Relaxed structures from a DFT study of the etch step (*Si)SiHF2 + HCl(g) → *SiH + SiHClF2(g) (HCl breaking the last Si-Si back bond) on Si(111), with one H on each top Si atom

They can include metastable forms, forms that only their symmetry keeps from distorting, and reference structures, such as a clean host or a free molecule. Many lattices were held, and may come from another functional. Learned potentials proposed many of the starting structures, and made any amorphous part.

A slab (1 Cl, 2 F, 19 H and 55 Si atoms), relaxed in r2SCAN+rVV10 with the first 27 atoms held:
77
Lattice="11.531 0 0 -5.7655 9.9861 0 0 0 27.5" pbc="T T F"
H 1.922 1.11 6
H 5.765 1.11 6
H 9.609 1.11 6
H 0 4.438 6
H 3.844 4.438 6
H 7.687 4.438 6
H -1.922 7.767 6
H 1.922 7.767 6
H 5.766 7.767 6
Si 1.922 1.11 7.496
Si 5.765 1.11 7.496
Si 9.609 1.11 7.496
Si 0 4.438 7.496
Si 3.844 4.438 7.496
Si 7.687 4.438 7.496
Si -1.922 7.767 7.496
Si 1.922 7.767 7.496
Si 5.766 7.767 7.496
Si 0 0 8.28
Si 3.844 0 8.28
Si 7.687 0 8.28
Si -1.922 3.329 8.28
Si 1.922 3.329 8.28
Si 5.766 3.329 8.28
Si -3.844 6.657 8.28
Si 0 6.657 8.28
Si 3.844 6.657 8.28
Si -1.921 3.329 10.626
Si 1.922 3.327 10.628
Si 5.768 3.329 10.629
Si -3.843 6.658 10.628
Si -0.004 6.657 10.627
Si 3.844 6.659 10.629
Si -5.765 9.985 10.628
Si -1.92 9.982 10.627
Si 1.923 9.985 10.629
Si 0 2.218 11.41
Si 3.846 2.215 11.41
Si 7.691 2.219 11.41
Si -1.923 5.545 11.414
Si 1.92 5.548 11.405
Si 5.767 5.549 11.414
Si -3.842 8.877 11.414
Si 0.003 8.874 11.415
Si 3.845 8.877 11.419
Si 0.001 2.219 13.758
Si 3.848 2.202 13.76
Si 7.692 2.22 13.756
Si -1.924 5.551 13.763
Si 1.914 5.552 13.753
Si 5.776 5.557 13.766
Si -3.839 8.876 13.764
Si 0.002 8.872 13.765
Si 3.848 8.877 13.771
Si 1.918 1.108 14.526
Si 5.779 1.105 14.522
Si 9.611 1.112 14.524
Si -0.003 4.436 14.521
Si 3.844 4.433 14.49
Si 7.69 4.434 14.529
Si -1.919 7.766 14.533
Si 1.926 7.766 14.53
Si 5.773 7.774 14.537
H 1.913 1.119 16.02
H 5.806 1.102 16.012
H 9.611 1.124 16.019
H 0 4.439 16.016
H 7.683 4.433 16.023
H -1.92 7.761 16.026
H 1.921 7.75 16.025
H 5.789 7.781 16.028
Si 3.774 4.437 16.818
F 4.805 3.347 17.397
H 2.469 4.143 17.446
F 4.274 5.841 17.381
H 4.435 1.468 18.054
Cl 3.97 0.307 18.347

A slab (1 Cl, 2 F, 19 H and 55 Si atoms), relaxed in r2SCAN+rVV10 with the first 27 atoms held:
77
Lattice="11.531 0 0 -5.7655 9.9861 0 0 0 27.5" pbc="T T F"
H 1.922 1.11 6
H 5.765 1.11 6
H 9.609 1.11 6
H 0 4.438 6
H 3.844 4.438 6
H 7.687 4.438 6
H -1.922 7.767 6
H 1.922 7.767 6
H 5.766 7.767 6
Si 1.922 1.11 7.496
Si 5.765 1.11 7.496
Si 9.609 1.11 7.496
Si 0 4.438 7.496
Si 3.844 4.438 7.496
Si 7.687 4.438 7.496
Si -1.922 7.767 7.496
Si 1.922 7.767 7.496
Si 5.766 7.767 7.496
Si 0 0 8.28
Si 3.844 0 8.28
Si 7.687 0 8.28
Si -1.922 3.329 8.28
Si 1.922 3.329 8.28
Si 5.766 3.329 8.28
Si -3.844 6.657 8.28
Si 0 6.657 8.28
Si 3.844 6.657 8.28
Si 7.687 -0.001 10.628
Si 1.92 3.328 10.629
Si 5.766 3.327 10.629
Si 9.609 3.328 10.628
Si -3.841 6.654 10.626
Si 0 6.655 10.629
Si 3.843 6.655 10.628
Si -1.922 9.984 10.628
Si 5.765 9.985 10.626
Si -0.001 2.217 11.413
Si 3.843 2.217 11.414
Si 7.688 2.217 11.415
Si -1.921 5.545 11.418
Si 1.922 5.546 11.418
Si 5.768 5.547 11.41
Si -3.844 8.872 11.409
Si 0 8.875 11.412
Si 3.844 8.875 11.412
Si -0.001 2.217 13.763
Si 3.842 2.213 13.765
Si 7.687 2.218 13.766
Si -1.92 5.543 13.77
Si 1.922 5.547 13.771
Si 5.77 5.547 13.758
Si -3.842 8.866 13.756
Si 0 8.874 13.76
Si 3.844 8.876 13.761
Si 1.918 1.097 14.514
Si 5.766 1.105 14.526
Si 9.61 1.107 14.523
Si 0.002 4.433 14.532
Si 3.849 4.436 14.512
Si 7.687 4.436 14.53
Si -1.918 7.764 14.526
Si 1.922 7.769 14.525
Si 5.765 7.765 14.521
H 1.91 1.07 16.006
H 5.764 1.103 16.021
H 9.61 1.107 16.019
H 0.001 4.432 16.028
H 3.875 4.438 16.004
H 7.677 4.437 16.026
H -1.913 7.77 16.022
H 1.92 7.785 16.017
H 5.77 7.768 16.017
F 2.194 5.774 17.865
Cl 2.395 2.879 18.314
F 4.469 4.937 18.648
Si 2.914 4.757 18.832
H 2.545 5.049 20.215

A slab (1 Cl, 2 F, 19 H and 55 Si atoms), relaxed in r2SCAN+rVV10 with the first 27 atoms held:
77
Lattice="11.531 0 0 -5.7655 9.9861 0 0 0 27.5" pbc="T T F"
H 1.922 1.11 6
H 5.765 1.11 6
H 9.609 1.11 6
H 0 4.438 6
H 3.844 4.438 6
H 7.687 4.438 6
H -1.922 7.767 6
H 1.922 7.767 6
H 5.766 7.767 6
Si 1.922 1.11 7.496
Si 5.765 1.11 7.496
Si 9.609 1.11 7.496
Si 0 4.438 7.496
Si 3.844 4.438 7.496
Si 7.687 4.438 7.496
Si -1.922 7.767 7.496
Si 1.922 7.767 7.496
Si 5.766 7.767 7.496
Si 0 0 8.28
Si 3.844 0 8.28
Si 7.687 0 8.28
Si -1.922 3.329 8.28
Si 1.922 3.329 8.28
Si 5.766 3.329 8.28
Si -3.844 6.657 8.28
Si 0 6.657 8.28
Si 3.844 6.657 8.28
Si -1.921 3.329 10.625
Si 1.923 3.326 10.628
Si 5.767 3.329 10.629
Si -3.843 6.658 10.628
Si -0.002 6.657 10.626
Si 3.845 6.658 10.629
Si -5.764 9.985 10.627
Si -1.92 9.983 10.627
Si 1.923 9.985 10.628
Si 0 2.218 11.409
Si 3.846 2.215 11.412
Si 7.691 2.219 11.41
Si -1.922 5.546 11.413
Si 1.922 5.547 11.407
Si 5.767 5.548 11.416
Si -3.842 8.877 11.416
Si 0.003 8.875 11.415
Si 3.846 8.876 11.415
Si 0 2.216 13.757
Si 3.847 2.202 13.764
Si 7.692 2.219 13.756
Si -1.924 5.549 13.762
Si 1.916 5.548 13.755
Si 5.777 5.556 13.769
Si -3.839 8.875 13.767
Si 0.002 8.871 13.766
Si 3.848 8.875 13.767
Si 1.917 1.109 14.528
Si 5.78 1.103 14.523
Si 9.611 1.109 14.525
Si -0.004 4.433 14.52
Si 3.847 4.433 14.498
Si 7.692 4.433 14.53
Si -1.919 7.765 14.534
Si 1.927 7.764 14.529
Si 5.771 7.774 14.537
H 1.907 1.124 16.022
H 5.813 1.1 16.013
H 9.61 1.115 16.019
H -0.006 4.434 16.014
H 7.688 4.431 16.025
H -1.919 7.754 16.027
H 1.928 7.75 16.024
H 5.777 7.78 16.029
Si 3.759 4.416 16.828
F 4.767 3.306 17.411
H 2.44 4.127 17.43
F 4.265 5.804 17.421
H 4.37 1.407 18.04
Cl 3.905 0.229 18.254

A slab (1 Cl, 2 F, 19 H and 55 Si atoms), relaxed in r2SCAN+rVV10 with the first 27 atoms held:
77
Lattice="11.531 0 0 -5.7655 9.9861 0 0 0 27.5" pbc="T T F"
H 1.922 1.11 6
H 5.765 1.11 6
H 9.609 1.11 6
H 0 4.438 6
H 3.844 4.438 6
H 7.687 4.438 6
H -1.922 7.767 6
H 1.922 7.767 6
H 5.766 7.767 6
Si 1.922 1.11 7.496
Si 5.765 1.11 7.496
Si 9.609 1.11 7.496
Si 0 4.438 7.496
Si 3.844 4.438 7.496
Si 7.687 4.438 7.496
Si -1.922 7.767 7.496
Si 1.922 7.767 7.496
Si 5.766 7.767 7.496
Si 0 0 8.28
Si 3.844 0 8.28
Si 7.687 0 8.28
Si -1.922 3.329 8.28
Si 1.922 3.329 8.28
Si 5.766 3.329 8.28
Si -3.844 6.657 8.28
Si 0 6.657 8.28
Si 3.844 6.657 8.28
Si 7.689 0 10.628
Si -1.921 3.33 10.626
Si 1.923 3.327 10.628
Si 5.768 3.329 10.629
Si -3.842 6.659 10.628
Si -0.001 6.658 10.627
Si 3.845 6.658 10.629
Si -5.764 9.985 10.627
Si -1.92 9.984 10.627
Si 0 2.218 11.41
Si 3.847 2.216 11.411
Si 7.691 2.219 11.411
Si -1.922 5.547 11.414
Si 1.922 5.548 11.408
Si 5.768 5.549 11.415
Si -3.842 8.878 11.414
Si 0.003 8.875 11.415
Si 3.845 8.877 11.416
Si 0 2.217 13.758
Si 3.847 2.205 13.761
Si 7.692 2.22 13.758
Si -1.923 5.551 13.764
Si 1.916 5.55 13.757
Si 5.778 5.558 13.768
Si -3.839 8.876 13.764
Si 0.002 8.873 13.765
Si 3.848 8.876 13.767
Si 1.919 1.109 14.527
Si 5.777 1.105 14.524
Si 9.611 1.11 14.525
Si -0.003 4.434 14.521
Si 3.848 4.434 14.496
Si 7.692 4.435 14.53
Si -1.919 7.767 14.532
Si 1.926 7.767 14.53
Si 5.772 7.775 14.537
H 1.915 1.118 16.02
H 5.801 1.099 16.015
H 9.611 1.115 16.02
H -0.005 4.434 16.016
H 7.686 4.432 16.026
H -1.919 7.766 16.025
H 1.922 7.757 16.025
H 5.782 7.785 16.028
Si 3.778 4.426 16.827
F 4.796 3.323 17.404
H 2.467 4.138 17.445
F 4.286 5.819 17.407
H 4.423 1.461 18.087
Cl 3.923 0.316 18.383
